Relaxed structures: In0.1875Ga0.8125N/In0.125Al0.625Ga0.25N on GaN(10−10)

Each layer is strained to the substrate's lattice, and an alloy is one quasirandom cell.

A superlattice of the two layers (Al20Ga34In10N64), relaxed in r2SCAN:
128
Lattice="10.362 0 0 0 6.364 0 0 0 22.3965" pbc="T T T"
N 0.554 1.55 0.754
N 0.557 4.811 0.763
Ga 3.944 1.572 0.862
N 5.893 1.588 0.947
Ga 9.006 1.571 0.931
Ga 3.942 4.786 0.866
N 5.888 4.773 0.954
Ga 9.009 4.789 0.957
N 3.351 3.178 1.723
In 1.237 3.177 1.849
In 1.313 0.001 1.913
N 8.42 0.002 1.949
Ga 6.519 3.18 1.898
N 8.473 3.176 1.925
N 3.435 6.363 1.912
Ga 6.463 6.363 1.933
In 3.891 3.182 3.758
N 6.002 3.182 3.784
Ga 9.043 3.18 3.817
Ga 3.911 6.362 3.83
N 5.856 6.362 3.812
Ga 9.036 6.363 3.815
N 0.64 3.181 3.879
N 0.603 6.362 3.886
N 8.427 1.586 4.749
N 3.205 1.503 4.832
Ga 1.257 1.574 4.777
Ga 6.505 1.583 4.755
Ga 1.254 4.787 4.781
Ga 6.507 4.779 4.759
N 8.429 4.776 4.759
N 3.205 4.859 4.837
N 0.539 1.599 6.526
N 0.535 4.762 6.532
Ga 3.956 1.582 6.632
N 5.897 1.587 6.623
Ga 9.001 1.597 6.607
Ga 3.958 4.779 6.638
N 5.902 4.775 6.631
Ga 8.997 4.764 6.627
N 3.36 0 7.533
In 1.248 0 7.64
Ga 6.517 0.004 7.604
N 8.464 0.011 7.604
In 1.32 3.179 7.62
N 3.44 3.179 7.647
Ga 6.466 3.176 7.617
N 8.416 3.167 7.602
N 6 0.016 9.489
Ga 9.038 0.016 9.493
N 5.856 3.167 9.497
Ga 9.035 3.164 9.463
In 3.893 0.018 9.563
N 0.608 3.184 9.599
Ga 3.915 3.174 9.563
N 0.643 0 9.683
N 8.384 4.762 10.295
Ga 6.469 4.761 10.443
Ga 1.253 1.639 10.545
Ga 6.504 1.605 10.481
N 8.44 1.602 10.474
Ga 1.312 4.727 10.512
N 3.21 1.704 10.632
N 3.26 4.666 10.608
N 5.833 1.605 12.343
N 0.565 1.71 12.33
N 0.74 4.667 12.317
N 5.862 4.762 12.346
In 9.002 4.761 12.306
Al 3.938 1.624 12.377
Ga 8.986 1.614 12.366
Al 3.941 4.737 12.375
In 1.357 0.027 13.282
N 3.486 0.001 13.261
Al 6.406 0.016 13.261
Ga 1.342 3.172 13.311
N 3.324 3.175 13.308
Al 6.418 3.169 13.277
N 8.31 0.087 13.354
N 8.293 3.103 13.378
Al 9.018 0.012 15.105
Al 3.856 3.186 15.125
N 5.753 3.191 15.063
Al 9.046 3.174 15.096
Al 3.902 6.357 15.115
N 5.791 6.355 15.067
N 0.573 0.009 15.237
N 0.638 3.18 15.157
N 8.385 1.6 15.876
Al 1.312 1.58 15.996
N 3.255 1.581 15.996
Ga 6.438 1.596 15.981
Al 1.258 4.79 16.01
N 3.215 4.78 16.008
Ga 6.464 4.768 15.995
N 8.434 4.767 15.968
N 0.769 1.509 17.749
N 0.587 4.867 17.747
Al 3.925 1.575 17.813
Al 3.926 4.782 17.805
N 5.85 1.582 17.873
In 9.018 1.582 17.88
N 5.823 4.781 17.854
Ga 8.992 4.786 17.864
N 3.482 3.184 18.726
Ga 1.337 6.349 18.728
N 3.322 6.351 18.714
In 1.354 3.215 18.772
Al 6.398 3.201 18.776
Al 6.407 6.344 18.775
N 8.307 3.288 18.898
N 8.289 6.259 18.899
Al 3.844 6.359 20.544
Al 3.892 3.18 20.577
N 5.784 3.183 20.582
Al 9.016 3.204 20.647
Al 9.045 6.339 20.615
N 0.623 6.36 20.557
N 5.746 6.36 20.56
N 0.565 3.184 20.722
Al 1.248 1.573 21.445
N 3.196 1.58 21.408
N 3.196 4.778 21.413
Ga 6.467 1.579 21.473
N 8.422 1.578 21.453
Al 1.251 4.788 21.456
Ga 6.467 4.783 21.484
N 8.418 4.785 21.506
